Relaxed point defects in In5As2PSe3 (Pmm2)

Each is one defect in a periodic cell, named by the atoms that it adds and removes. Nearby atoms may have rearranged, and its site needn't be the most stable one. Unless it was free, the lattice is the bulk crystal's, which may come from another functional.

One Se vacancy (As10In25P5Se14, charge +2), relaxed in r2SCAN:
54
Lattice="8.4321 0 -5.9954 0 12.6629 0 4.2161 0 11.9907" pbc="T T T"
In 8.441 0.003 -5.949
Se 6.326 4.404 -4.385
Se 6.329 8.258 -4.378
In 6.247 2.119 -3.091
In 6.246 10.544 -3.09
As 8.438 2.115 -1.616
As 8.439 10.558 -1.615
As 4.199 2.158 -1.488
Se 4.701 6.331 -1.534
As 4.198 10.503 -1.487
In 4.228 0.001 0.009
In 8.436 0.007 0.01
In 4.217 4.352 -0.037
In 4.215 8.311 -0.037
In 8.442 3.81 0.299
In 8.44 8.858 0.294
P 2.129 0 1.477
P 6.333 0.002 1.479
P 10.521 0.004 1.498
Se 2.126 4.402 1.604
Se 2.12 8.268 1.604
Se 6.334 4.358 1.675
Se 10.538 4.371 1.681
Se 6.331 8.319 1.675
Se 10.533 8.306 1.685
In 2.197 2.116 2.898
In 2.2 10.548 2.902
In 6.328 2.049 3.023
In 10.549 2.059 3.031
In 6.328 10.622 3.032
In 10.548 10.615 3.036
Se 8.3 6.327 4.405
As 4.212 2.151 4.543
Se 3.78 6.329 4.46
As 8.433 2.149 4.555
As 4.212 10.512 4.551
As 8.434 10.508 4.563
In 4.237 4.357 5.981
In 8.415 4.366 5.988
In 4.233 8.302 5.985
In 8.415 8.286 5.993
In 4.207 0.002 6.057
In 8.423 0 6.051
P 6.314 0.002 7.495
P 10.543 0 7.484
Se 6.307 4.399 7.634
Se 6.306 8.265 7.636
In 6.306 2.105 8.942
In 6.306 10.562 8.941
Se 4.367 6.331 10.391
As 4.233 2.147 10.53
As 4.234 10.521 10.533
In 4.209 4.356 11.957
In 4.204 8.309 11.956

One Se vacancy (As10In25P5Se14, charge -2), relaxed in r2SCAN:
54
Lattice="8.4321 0 -5.9954 0 12.6629 0 4.2161 0 11.9907" pbc="T T T"
In 8.459 0.011 -5.916
P 6.329 0.002 -4.485
Se 6.33 4.343 -4.374
Se 6.322 8.311 -4.387
In 6.401 2.069 -2.976
In 6.396 10.575 -2.992
As 4.23 2.162 -1.475
Se 4.48 6.33 -1.516
As 4.233 10.505 -1.478
As 8.437 2.289 -1.379
As 8.425 10.273 -1.385
In 8.407 4.841 -0.243
In 8.461 7.817 -0.057
In 8.433 12.615 -0.132
In 4.222 -0.001 0.045
In 4.25 8.331 0.044
In 4.255 4.332 0.052
P 2.129 0.004 1.531
P 6.348 0.001 1.462
P 10.507 0.006 1.472
Se 2.094 4.346 1.627
Se 2.095 8.319 1.623
Se 6.273 4.376 1.702
Se 10.568 4.357 1.665
Se 6.276 8.326 1.695
Se 10.621 8.321 1.731
In 6.319 2.093 2.919
In 10.533 2.099 2.922
In 10.548 10.599 2.949
In 2.06 2.08 3.034
In 2.042 10.58 3.024
In 6.302 10.594 2.95
Se 8.351 6.328 4.421
As 8.427 2.141 4.499
As 4.228 2.151 4.525
Se 3.958 6.344 4.5
As 4.204 10.528 4.533
As 8.428 10.531 4.507
In 4.192 0.01 6.045
In 8.439 0.006 6.037
In 4.174 4.323 6.031
In 8.441 4.326 5.973
In 8.435 8.333 5.965
In 4.184 8.355 6.038
P 6.322 0.007 7.494
Se 6.343 4.36 7.618
Se 6.348 8.317 7.619
In 6.332 2.093 8.976
In 6.333 10.582 8.978
Se 4.272 6.334 10.438
As 4.208 2.131 10.513
As 4.22 10.547 10.531
In 4.223 4.324 11.975
In 4.221 8.342 11.977

One Se vacancy (As10In25P5Se14, charge -1, atomic moments summing to 0.6 μB), relaxed in r2SCAN:
54
Lattice="8.4321 0 -5.9954 0 12.6629 0 4.2161 0 11.9907" pbc="T T T"
In 8.445 0.004 -5.931
P 6.339 0.001 -4.467
Se 6.328 4.348 -4.381
Se 6.329 8.309 -4.383
In 6.386 2.091 -2.979
In 6.381 10.565 -2.986
As 4.221 2.158 -1.473
Se 4.531 6.327 -1.515
As 4.222 10.505 -1.472
As 8.439 2.322 -1.383
As 8.434 10.318 -1.388
In 8.432 4.819 -0.097
In 8.443 7.85 -0.051
In 8.429 12.652 -0.07
In 4.203 0 0.049
In 4.252 4.332 0.041
In 4.25 8.326 0.035
P 2.107 0 1.533
P 6.337 0.003 1.465
P 10.52 0.004 1.464
Se 2.098 4.355 1.615
Se 2.097 8.31 1.614
Se 6.303 4.371 1.684
Se 10.568 4.368 1.675
Se 6.3 8.308 1.684
Se 10.578 8.31 1.686
In 6.331 2.088 2.94
In 10.529 2.092 2.928
In 6.327 10.585 2.947
In 10.534 10.587 2.942
In 2.067 2.096 3.015
In 2.064 10.563 3.013
Se 8.337 6.328 4.426
As 8.436 2.132 4.514
As 4.225 2.155 4.517
Se 3.899 6.337 4.486
As 4.222 10.518 4.519
As 8.434 10.53 4.52
In 4.21 0.005 6.029
In 4.186 4.33 6.019
In 8.434 4.327 5.974
In 4.19 8.342 6.021
In 8.433 8.328 5.974
In 8.449 0 6.055
P 6.324 0.005 7.492
Se 6.335 4.366 7.616
Se 6.335 8.307 7.619
In 6.327 2.097 8.969
In 6.327 10.578 8.969
Se 4.292 6.331 10.42
As 4.204 2.132 10.507
As 4.209 10.537 10.515
In 4.217 4.329 11.963
In 4.217 8.334 11.962

One P vacancy (As10In25P4Se15, charge -3), relaxed in r2SCAN:
54
Lattice="8.4321 0 -5.9954 0 12.6629 0 4.2161 0 11.9907" pbc="T T T"
In 8.656 12.651 -5.313
P 6.219 0.013 -4.411
Se 6.338 4.317 -4.296
Se 6.335 8.354 -4.318
In 6.3 2.048 -2.862
In 6.291 10.624 -2.886
As 8.602 2.14 -1.605
Se 4.355 6.323 -1.608
As 8.598 10.543 -1.633
Se 8.56 6.324 -1.499
As 4.183 2.021 -1.301
As 4.179 10.653 -1.327
In 8.498 0.003 -0.056
In 4.177 8.341 -0.074
In 8.456 8.417 -0.064
In 0.012 4.311 -0.009
In 4.174 4.334 -0.039
In 8.46 4.254 -0.023
In 3.98 0 0.646
P 6.463 0.005 1.495
P 10.578 12.658 1.486
Se 6.335 4.327 1.601
Se 2.104 4.496 1.623
Se 2.101 8.194 1.58
Se 6.338 8.356 1.564
Se 10.551 8.359 1.625
Se 10.579 4.299 1.651
In 2.096 1.86 2.323
In 2.086 10.816 2.286
In 10.618 2.031 3.04
In 6.336 2.064 2.996
In 6.327 10.601 2.983
In 10.592 10.613 3.025
As 4.085 2.114 4.348
As 4.068 10.552 4.323
Se 4.288 6.319 4.474
As 8.452 2.157 4.552
Se 8.377 6.324 4.551
As 8.435 10.503 4.55
In 4.206 4.236 5.932
In 4.183 8.418 5.909
In 4.21 12.658 5.932
In 8.393 0.001 6.079
In 8.454 4.309 6.089
In 8.441 8.347 6.082
P 6.258 0.002 7.502
Se 6.266 8.395 7.631
Se 6.29 4.276 7.653
In 6.313 2.038 9.083
In 6.299 10.623 9.074
Se 4.063 6.306 10.42
As 4.232 1.993 10.702
As 4.206 10.662 10.675
In 4.213 8.34 11.94

One P vacancy (As10In25P4Se15, charge +1), relaxed in r2SCAN:
54
Lattice="8.4321 0 -5.9954 0 12.6629 0 4.2161 0 11.9907" pbc="T T T"
In 8.417 4.354 -5.88
In 8.427 8.326 -5.876
P 6.289 0.007 -4.427
Se 6.28 4.378 -4.284
Se 6.29 8.295 -4.284
In 6.338 2.109 -2.964
In 6.344 10.566 -2.97
Se 8.477 6.339 -1.602
As 8.499 2.103 -1.51
As 8.494 10.563 -1.497
As 4.18 2.203 -1.445
Se 4.116 6.328 -1.442
As 4.19 10.457 -1.447
In 8.503 4.334 -0.059
In 4.501 12.661 -0.131
In 8.511 8.329 -0.043
In 8.441 0.008 0.055
In 4.21 4.348 0.119
In 4.227 8.31 0.116
P 10.564 0.001 1.511
P 6.358 0.005 1.56
Se 6.4 4.351 1.613
Se 10.558 4.36 1.641
Se 6.405 8.318 1.625
Se 2.097 4.004 1.708
Se 10.57 8.306 1.651
Se 2.113 8.639 1.716
In 2.072 1.546 2.785
In 2.099 11.057 2.845
In 6.313 2.121 3.005
In 10.523 2.082 2.979
In 6.33 10.554 3.007
In 10.538 10.587 2.987
As 4.133 2.084 4.437
Se 4.263 6.328 4.362
As 8.428 2.161 4.549
Se 8.496 6.328 4.462
As 4.168 10.569 4.468
As 8.441 10.5 4.555
In 4.138 4.314 5.895
In 4.156 8.326 5.911
In 4.251 0.009 6.031
In 8.429 0.001 6.029
In 12.476 0.018 5.986
In 8.413 4.353 6.028
In 8.422 8.305 6.031
P 6.342 0.002 7.51
Se 6.246 4.329 7.58
Se 6.258 8.328 7.594
In 6.297 2.098 8.959
In 6.302 10.571 8.963
As 4.214 2.189 10.563
Se 4.304 6.34 10.557
As 4.227 10.496 10.578

One P vacancy (As10In25P4Se15, charge -1), relaxed in r2SCAN:
54
Lattice="8.4321 0 -5.9954 0 12.6629 0 4.2161 0 11.9907" pbc="T T T"
In 8.588 0.405 -5.528
P 6.27 0.055 -4.42
Se 6.173 4.269 -4.283
Se 6.445 8.307 -4.31
In 6.475 10.603 -3.014
In 6.113 2.021 -2.789
As 8.78 10.668 -1.753
Se 4.309 6.143 -1.577
Se 8.557 6.41 -1.538
As 4.336 10.435 -1.508
As 8.33 2.238 -1.421
As 3.986 1.897 -1.188
In 4.325 8.205 -0.102
In 8.67 8.522 -0.134
In 8.483 0.011 -0.034
In 8.315 4.44 0.04
In 0.124 8.442 0.025
In 4.058 4.235 0.073
In 4.047 12.268 0.39
P 10.568 0 1.504
Se 6.523 8.388 1.467
P 6.39 12.587 1.466
Se 10.491 4.359 1.604
Se 2.268 8.253 1.608
Se 6.212 4.348 1.681
Se 1.952 4.443 1.687
Se 10.655 8.429 1.674
In 2.539 10.763 2.504
In 1.661 1.925 2.577
In 6.211 2.014 2.925
In 10.438 2.094 2.96
In 6.481 10.549 3.001
In 10.723 10.683 3.119
As 3.921 1.988 4.239
Se 4.288 6.286 4.436
As 8.312 2.13 4.507
Se 8.412 6.321 4.521
As 4.324 10.444 4.484
As 8.558 10.487 4.594
In 4.043 4.168 5.818
In 8.331 4.295 6.035
In 12.515 4.452 6.017
In 4.308 8.274 6.012
In 4.208 12.635 5.951
In 8.42 0.006 6.063
In 8.526 8.302 6.094
P 6.285 0.013 7.491
Se 6.141 4.224 7.543
Se 6.375 8.324 7.701
In 6.37 10.619 9.029
In 6.22 2.057 9.054
Se 4.126 6.452 10.457
As 4.08 2.237 10.56
As 4.385 10.802 10.786

One P vacancy (As10In25P4Se15, charge -2, atomic moments summing to 0.6 μB), loosely relaxed in r2SCAN:
54
Lattice="8.4321 0 -5.9954 0 12.6629 0 4.2161 0 11.9907" pbc="T T T"
P 6.29 0.008 -4.403
Se 6.332 4.327 -4.291
Se 6.317 8.353 -4.31
In 6.313 2.061 -2.878
In 6.289 10.616 -2.886
As 8.6 2.13 -1.603
Se 4.36 6.325 -1.606
As 8.57 10.538 -1.602
Se 8.571 6.319 -1.511
As 4.18 2.055 -1.328
As 4.158 10.641 -1.328
In 4.174 8.327 -0.059
In 8.461 8.392 -0.053
In 8.462 0.004 -0.045
In 0.017 4.322 0.015
In 8.484 4.261 -0.025
In 4.179 4.353 -0.021
In 3.961 0.033 0.532
In 0.262 12.614 0.576
P 6.397 0.011 1.508
P 10.559 12.661 1.496
Se 6.356 4.328 1.591
Se 2.111 4.524 1.639
Se 2.099 8.168 1.595
Se 6.34 8.347 1.567
Se 10.557 8.351 1.625
Se 10.585 4.297 1.663
In 2.129 1.91 2.378
In 2.054 10.759 2.354
In 10.613 2.03 3.05
In 6.339 2.082 3.003
In 6.327 10.588 2.978
In 10.571 10.605 3.017
As 4.071 10.561 4.319
As 4.105 2.127 4.372
Se 4.28 6.322 4.459
Se 8.377 6.321 4.54
As 8.457 2.155 4.561
As 8.431 10.505 4.554
In 4.203 -0.001 5.938
In 4.208 4.263 5.946
In 4.171 8.41 5.9
In 8.434 -0.001 6.076
In 8.448 4.32 6.09
In 8.429 8.335 6.075
P 6.283 0.002 7.488
Se 6.252 8.388 7.616
Se 6.288 4.296 7.657
In 6.292 10.615 9.049
In 6.309 2.049 9.058
Se 4.058 6.302 10.431
As 4.252 2 10.711
As 4.206 10.628 10.654
In 4.208 8.324 11.962

One As vacancy (As9In25P5Se15, charge -3), relaxed in r2SCAN:
54
Lattice="8.4321 0 -5.9954 0 12.6629 0 4.2161 0 11.9907" pbc="T T T"
In 8.422 4.368 -5.985
In 8.443 12.655 -5.916
P 6.415 0.205 -4.361
Se 6.359 8.399 -4.344
In 6.441 10.694 -2.995
In 6.957 2.488 -2.808
As 4.452 2.177 -1.533
Se 4.156 6.263 -1.458
As 4.276 10.517 -1.471
Se 8.397 6.112 -1.442
As 8.479 10.619 -1.343
In 8.665 0.596 -0.196
In 8.061 3.792 -0.167
In 8.423 8.247 -0.1
In 4.297 0.047 0.034
In 0.037 8.319 0.014
In 4.232 8.316 0.013
In 4.12 4.24 0.113
P 6.469 0.043 1.395
Se 10.365 4.221 1.51
P 2.164 12.588 1.457
P 10.579 12.633 1.538
Se 6.343 8.337 1.641
Se 10.551 8.286 1.605
Se 2 4.155 1.699
Se 2.127 8.258 1.668
Se 6.19 4.367 1.768
In 6.37 10.658 2.918
In 6.166 2.032 2.97
In 10.581 2.072 2.976
In 10.545 10.543 2.962
In 2.082 10.554 2.996
In 1.482 1.784 3.165
As 3.961 2.077 4.436
Se 8.406 6.399 4.415
As 8.382 2.122 4.481
Se 4.287 6.293 4.483
As 4.26 10.527 4.509
As 8.455 10.573 4.559
In 8.374 4.338 5.909
In 4.074 4.23 5.963
In 4.237 8.328 5.984
In 8.46 8.366 6.006
In 4.228 0.027 6.062
In 8.551 0.065 6.125
P 6.374 0.018 7.5
Se 10.464 4.512 7.501
Se 6.258 4.295 7.558
Se 6.349 8.335 7.644
In 6.451 2.091 9.021
In 6.364 10.608 8.997
Se 4.254 6.352 10.414
As 4.271 2.156 10.53
As 4.226 10.509 10.524

One As vacancy (As9In25P5Se15, charge +1), relaxed in r2SCAN:
54
Lattice="8.4321 0 -5.9954 0 12.6629 0 4.2161 0 11.9907" pbc="T T T"
P 6.367 0.036 -4.512
Se 6.4 4.319 -4.364
Se 6.329 8.285 -4.358
In 6.259 10.592 -3.095
In 6.865 2.084 -2.986
As 4.506 2.15 -1.571
Se 4.283 6.292 -1.556
As 8.438 10.568 -1.603
Se 8.427 6.271 -1.459
As 4.198 10.503 -1.482
In 8.431 8.429 -0.066
In 4.196 0.047 -0.031
In 4.183 4.28 -0.028
In 4.189 8.291 -0.02
In 0.017 12.606 -0.006
In 8.416 12.393 0.23
In 8.407 4.897 0.617
P 2.106 0.048 1.463
P 6.27 0.027 1.506
P 10.554 0.026 1.51
Se 2.076 4.317 1.625
Se 2.096 8.292 1.638
Se 6.345 8.347 1.587
Se 10.516 8.331 1.575
Se 6.176 4.38 1.799
Se 10.641 4.375 1.781
In 2.179 10.605 2.875
In 1.555 2.081 3.001
In 6.328 10.57 2.995
In 10.534 10.554 2.98
In 6.162 2.065 3.07
In 10.539 2.064 3.066
Se 4.185 6.318 4.413
Se 8.542 6.285 4.443
As 3.893 2.134 4.471
As 8.36 2.142 4.538
As 4.21 10.516 4.525
As 8.439 10.509 4.54
In 4.205 4.307 5.942
In 4.216 0.031 6.008
In 8.464 4.318 6.04
In 4.238 8.302 5.972
In 8.439 8.289 5.981
In 12.637 8.296 5.973
In 8.45 0.009 6.054
P 6.327 0.005 7.474
Se 6.314 4.342 7.598
Se 6.332 8.268 7.61
In 6.327 10.554 8.919
In 6.47 2.089 8.959
Se 4.314 6.343 10.378
As 4.307 2.128 10.5
As 4.226 10.474 10.473
In 4.234 4.361 11.938

One As vacancy (As9In25P5Se15, charge -1), relaxed in r2SCAN:
54
Lattice="8.4321 0 -5.9954 0 12.6629 0 4.2161 0 11.9907" pbc="T T T"
P 6.367 0.008 -4.519
Se 6.371 4.369 -4.44
Se 6.375 8.341 -4.304
In 6.926 2.125 -3.121
In 6.405 10.634 -2.969
As 4.578 2.151 -1.591
Se 4.18 6.344 -1.534
As 4.224 10.541 -1.475
Se 8.396 5.942 -1.396
As 8.442 10.72 -1.306
In 8.418 8.203 -0.083
In 4.251 0.062 0.02
In 4.292 4.292 -0.039
In 0.005 8.342 -0.002
In 4.179 8.346 0.015
In 0.029 12.599 0.004
In 8.406 0.65 0.156
In 8.398 3.806 0.181
P 2.119 0.016 1.466
P 10.524 0.014 1.539
P 6.297 0.032 1.554
Se 2.137 4.377 1.553
Se 6.319 8.301 1.609
Se 10.53 8.273 1.582
Se 6.261 4.344 1.747
Se 2.076 8.349 1.676
Se 10.531 4.338 1.755
In 1.528 2.13 2.863
In 10.493 10.538 2.928
In 2.053 10.643 3.018
In 6.344 10.565 2.966
In 6.055 2.078 3.062
In 10.617 2.059 3.058
As 3.81 2.144 4.484
As 8.352 2.13 4.483
Se 4.28 6.296 4.467
Se 8.496 6.341 4.473
As 4.222 10.528 4.522
As 8.439 10.494 4.551
In 4.164 0.038 6.04
In 8.455 0.02 6.034
In 4.108 4.289 6.012
In 8.432 4.301 5.974
In 4.241 8.323 5.978
In 8.47 8.311 6.052
P 6.328 0.024 7.465
Se 6.308 4.307 7.583
Se 6.337 8.304 7.643
In 6.345 10.594 8.941
In 6.517 2.084 8.98
Se 4.217 6.394 10.377
As 4.203 10.492 10.445
As 4.357 2.14 10.534
In 4.263 4.399 11.921

One As vacancy (As9In25P5Se15, charge -2, atomic moments summing to 0.6 μB), relaxed in r2SCAN:
54
Lattice="8.4321 0 -5.9954 0 12.6629 0 4.2161 0 11.9907" pbc="T T T"
P 6.369 0.013 -4.502
Se 6.368 4.331 -4.428
Se 6.362 8.34 -4.322
In 6.963 2.097 -3.039
In 6.42 10.623 -2.968
As 4.58 2.153 -1.57
Se 4.174 6.347 -1.533
As 4.232 10.553 -1.474
Se 8.388 5.918 -1.397
As 8.439 10.652 -1.3
In 8.419 8.177 -0.16
In 8.381 0.662 -0.056
In 4.31 4.303 -0.021
In 0.01 8.344 -0.001
In 4.2 8.355 0.012
In 0.036 12.606 0.025
In 4.261 0.065 0.052
In 8.401 3.785 0.145
P 2.123 0.02 1.491
P 6.331 0.046 1.538
P 10.471 0.025 1.501
Se 2.147 4.37 1.551
Se 6.324 8.312 1.605
Se 10.517 8.285 1.591
Se 2.089 8.351 1.659
Se 6.252 4.365 1.771
Se 10.549 4.362 1.785
In 1.522 2.135 2.912
In 6.334 10.585 2.946
In 10.493 10.565 2.908
In 6.055 2.081 3.044
In 10.612 2.056 3.027
In 2.039 10.632 3.03
As 3.819 2.145 4.499
As 8.355 2.129 4.475
Se 4.296 6.299 4.498
Se 8.48 6.338 4.474
As 4.222 10.53 4.525
As 8.435 10.506 4.539
In 8.461 0.024 6.037
In 4.095 4.288 6.037
In 8.446 4.291 5.975
In 4.214 8.335 5.998
In 8.464 8.324 6.034
In 4.141 0.032 6.057
P 6.326 0.029 7.469
Se 6.319 4.3 7.583
Se 6.338 8.32 7.639
In 6.523 2.084 8.992
In 6.347 10.602 8.953
Se 4.203 6.38 10.398
As 4.35 2.132 10.53
As 4.199 10.501 10.451
In 4.263 4.381 11.944

One In vacancy (As10In24P5Se15, charge -3), loosely relaxed in r2SCAN:
54
Lattice="8.4321 0 -5.9954 0 12.6629 0 4.2161 0 11.9907" pbc="T T T"
Se 6.336 4.323 -4.359
Se 6.337 8.334 -4.357
In 6.301 1.96 -3.119
In 6.305 10.698 -3.121
As 4.222 2.114 -1.5
As 8.426 2.125 -1.519
Se 4.284 6.325 -1.519
Se 8.465 6.329 -1.507
As 4.226 10.541 -1.5
As 8.428 10.534 -1.516
In 8.452 -0.001 0.042
In 4.201 4.286 -0.012
In 8.446 4.282 -0.01
In 4.202 8.367 -0.014
In 8.447 8.377 -0.008
In 4.125 12.658 0.104
P 1.894 12.653 1.296
P 6.32 0 1.489
P 10.54 -0.001 1.533
Se 2.098 4.317 1.614
Se 6.33 4.322 1.628
Se 10.54 4.313 1.649
Se 2.101 8.334 1.614
Se 6.331 8.342 1.629
Se 10.544 8.358 1.65
In 2.101 1.962 2.861
In 2.106 10.686 2.865
In 6.335 2.06 3.003
In 6.338 10.602 3.003
In 10.674 2.063 3.089
In 10.679 10.602 3.095
As 4.181 2.126 4.504
As 8.446 2.118 4.538
Se 4.194 6.324 4.475
Se 8.368 6.326 4.51
As 4.186 10.528 4.509
As 8.448 10.54 4.539
In 4.212 4.306 6.008
In 8.438 4.294 6.03
In 4.215 8.345 6.008
In 8.441 8.36 6.03
In 4.226 12.66 6.074
In 8.497 12.66 6.16
P 10.757 12.662 7.292
P 6.322 12.662 7.535
Se 6.302 4.309 7.649
Se 6.305 8.356 7.648
In 6.185 2.057 9.094
In 6.189 10.604 9.097
Se 4.221 6.324 10.458
As 4.206 1.804 10.784
As 4.213 10.851 10.793
In 4.205 4.201 11.876
In 4.206 8.448 11.877

One interstitial Se atom (As10In25P5Se16, charge -2), relaxed in r2SCAN:
56
Lattice="8.4321 0 -5.9954 0 12.6629 0 4.2161 0 11.9907" pbc="T T T"
In 8.388 12.654 -5.93
P 6.283 12.592 -4.457
Se 6.444 4.221 -4.285
In 6.307 2.014 -2.979
In 6.21 10.485 -2.997
As 8.437 2.113 -1.457
Se 8.638 6.344 -1.535
As 4.188 2.003 -1.446
Se 5.071 6.132 -1.404
As 4.092 10.347 -1.439
As 8.327 10.481 -1.435
In 3.719 7.978 -0.21
In 4.272 4.203 0.003
In 8.437 4.331 -0.019
In 8.27 8.284 0.052
In 4.159 12.516 0.07
In 8.389 12.636 0.057
Se 6.104 8.321 1.527
P 2.06 12.638 1.535
P 6.286 12.623 1.517
P 10.525 12.649 1.478
Se 2.149 4.315 1.594
Se 10.573 4.266 1.571
Se 10.444 8.327 1.637
Se 6.372 4.258 1.671
Se 1.905 8.36 1.729
In 6.267 10.487 2.933
In 6.388 2.025 3.022
In 2.12 2.084 2.977
In 10.566 2.056 2.978
In 2.023 10.569 3.032
In 10.495 10.585 2.961
As 4.24 2.14 4.522
Se 3.869 6.269 4.458
As 4.17 10.503 4.525
As 8.373 10.59 4.497
As 8.496 2.23 4.563
Se 7.461 6.453 4.556
Se 10.935 5.956 4.68
In 8.824 4.622 5.78
In 12.481 8.123 5.837
In 8.316 8.386 5.932
In 4.336 4.333 6.019
In 4.115 8.29 5.962
In 4.209 12.653 6.024
In 8.419 0.059 6.052
P 6.298 0.001 7.496
Se 6.471 4.296 7.543
Se 10.41 8.273 7.569
Se 6.212 8.402 7.582
In 6.324 2.11 8.936
In 6.22 10.601 8.995
As 4.246 2.151 10.528
As 4.118 10.485 10.556
Se 5.808 6.648 10.661
In 4.301 4.503 11.818

One interstitial Se atom (As10In25P5Se16, charge -1, atomic moments summing to 0.7 μB), relaxed in r2SCAN:
56
Lattice="8.4321 0 -5.9954 0 12.6629 0 4.2161 0 11.9907" pbc="T T T"
In 8.391 12.648 -5.93
P 6.286 12.589 -4.463
Se 6.451 4.235 -4.299
In 6.311 2.014 -2.996
In 6.202 10.474 -3.013
As 4.194 2.024 -1.463
As 8.444 2.097 -1.476
Se 8.632 6.306 -1.494
As 8.324 10.47 -1.454
Se 5.123 6.18 -1.43
As 4.093 10.366 -1.447
In 3.758 8.013 -0.194
In 4.299 4.214 -0.007
In 8.458 4.256 0.025
In 8.387 12.623 0.047
In 8.274 8.311 0.072
In 4.159 12.538 0.065
Se 6.112 8.315 1.546
P 2.063 12.64 1.529
P 6.286 12.628 1.509
P 10.518 12.639 1.475
Se 2.161 4.317 1.572
Se 10.58 4.282 1.604
Se 6.378 4.266 1.674
Se 1.909 8.34 1.706
Se 10.43 8.319 1.656
In 6.26 10.5 2.934
In 6.384 2.023 3.023
In 10.567 2.041 2.976
In 2.131 2.092 2.961
In 2.017 10.564 3.011
In 10.487 10.588 2.978
As 4.238 2.148 4.521
Se 3.86 6.307 4.489
Se 7.434 6.41 4.546
As 4.157 10.519 4.515
As 8.36 10.577 4.501
As 8.497 2.221 4.557
Se 10.926 6.038 4.678
In 8.797 4.591 5.808
In 12.508 8.113 5.82
In 8.285 8.378 5.94
In 4.323 4.318 6.039
In 4.093 8.354 6.004
In 4.203 12.661 6.027
In 8.418 0.052 6.053
P 6.295 0.007 7.49
Se 10.407 8.271 7.547
Se 6.462 4.314 7.555
Se 6.2 8.388 7.601
In 6.321 2.114 8.933
In 6.222 10.613 8.988
As 4.243 2.148 10.523
As 4.125 10.473 10.552
Se 5.838 6.558 10.654
In 4.285 4.495 11.805

One interstitial P atom (As10In25P6Se15, charge +1), loosely relaxed in r2SCAN:
56
Lattice="8.4321 0 -5.9954 0 12.6629 0 4.2161 0 11.9907" pbc="T T T"
In 8.419 12.618 -5.972
In 8.334 8.389 -5.881
In 8.474 4.126 -5.776
Se 6.195 8.227 -4.34
Se 6.517 4.234 -4.004
In 6.286 10.518 -3.002
In 6.383 1.866 -2.909
Se 8.321 6.313 -1.598
As 4.222 2.098 -1.461
Se 3.76 6.279 -1.54
As 4.183 10.481 -1.458
As 8.407 10.454 -1.467
As 8.505 2.03 -1.43
In 8.467 4.288 -0.096
In 4.262 4.305 -0.024
In 4.134 8.277 -0.019
In 8.408 8.266 0.001
In 4.2 12.628 0.054
In 8.485 12.572 0.08
Se 10.65 4.308 1.427
P 2.088 12.615 1.484
P 6.339 12.654 1.461
P 10.58 12.652 1.528
Se 6.379 4.356 1.578
Se 6.252 8.301 1.582
Se 10.561 8.271 1.582
Se 2.188 4.333 1.694
Se 2.033 8.239 1.662
In 6.372 2.078 2.925
In 10.533 10.538 2.946
In 6.277 10.58 2.925
In 2.141 2.023 2.974
In 10.528 2.135 2.956
In 2.067 10.538 2.97
Se 8.368 6.88 3.992
Se 4.452 6.356 4.347
P 9.958 5.397 4.431
As 4.277 2.094 4.466
As 8.439 2.226 4.535
As 4.191 10.514 4.496
As 8.4 10.627 4.462
In 4.335 4.32 5.834
In 4.202 8.315 5.931
In 8.413 0.066 6.003
In 8.349 8.521 6.001
In 4.223 12.652 6.031
In 8.701 4.248 6.306
P 6.322 0.01 7.492
P 10.521 12.573 7.468
Se 6.399 4.392 7.604
Se 6.283 8.301 7.627
In 6.35 2.105 8.957
In 6.324 10.576 8.956
As 4.221 2.126 10.509
As 4.2 10.463 10.5
Se 3.754 6.207 10.622

One interstitial P atom (As10In25P6Se15, charge +3), loosely relaxed in r2SCAN:
56
Lattice="8.4321 0 -5.9954 0 12.6629 0 4.2161 0 11.9907" pbc="T T T"
In 8.394 8.476 -5.907
In 8.439 12.629 -5.894
P 6.308 0.003 -4.486
Se 6.34 4.398 -4.293
Se 6.322 8.251 -4.296
In 6.318 2.072 -2.97
In 6.311 10.598 -2.979
Se 3.732 6.352 -1.522
Se 8.754 6.363 -1.531
As 4.214 2.16 -1.425
As 8.411 2.184 -1.392
As 4.222 10.522 -1.417
As 8.413 10.551 -1.439
In 4.119 4.364 0.006
In 8.2 4.432 -0.047
In 4.17 8.325 0.023
In 8.429 8.364 0.003
In 4.195 0.014 0.084
In 8.384 0.019 0.091
In 0.051 4.137 0.147
P 6.289 0.023 1.54
P 10.533 0.009 1.485
P 2.1 0.031 1.555
Se 6.312 8.269 1.613
Se 10.573 8.293 1.628
Se 2.088 4.417 1.745
Se 10.549 4.442 1.746
Se 6.22 4.451 1.662
Se 2.053 8.292 1.677
In 6.279 10.556 2.948
In 10.562 10.573 2.936
In 10.541 2.016 3.036
In 2.077 2.113 3.045
In 6.24 2.132 2.974
In 2.075 10.592 3
P 10.564 5.169 4.079
Se 8.542 6.262 4.405
As 8.378 2.119 4.504
Se 4.738 6.405 4.472
As 4.198 10.537 4.522
As 8.432 10.522 4.458
As 4.178 2.213 4.606
In 4.222 0.011 6.048
In 4.386 4.436 5.999
In 4.254 8.381 6.005
In 8.422 12.635 6.04
In 8.427 4.152 6.14
In 8.49 8.479 6.062
P 6.324 12.643 7.495
Se 6.381 8.292 7.638
Se 6.372 4.393 7.751
In 6.366 2.038 8.987
In 6.381 10.569 8.985
Se 4.141 6.261 10.402
As 4.246 2.083 10.527
As 4.227 10.531 10.488
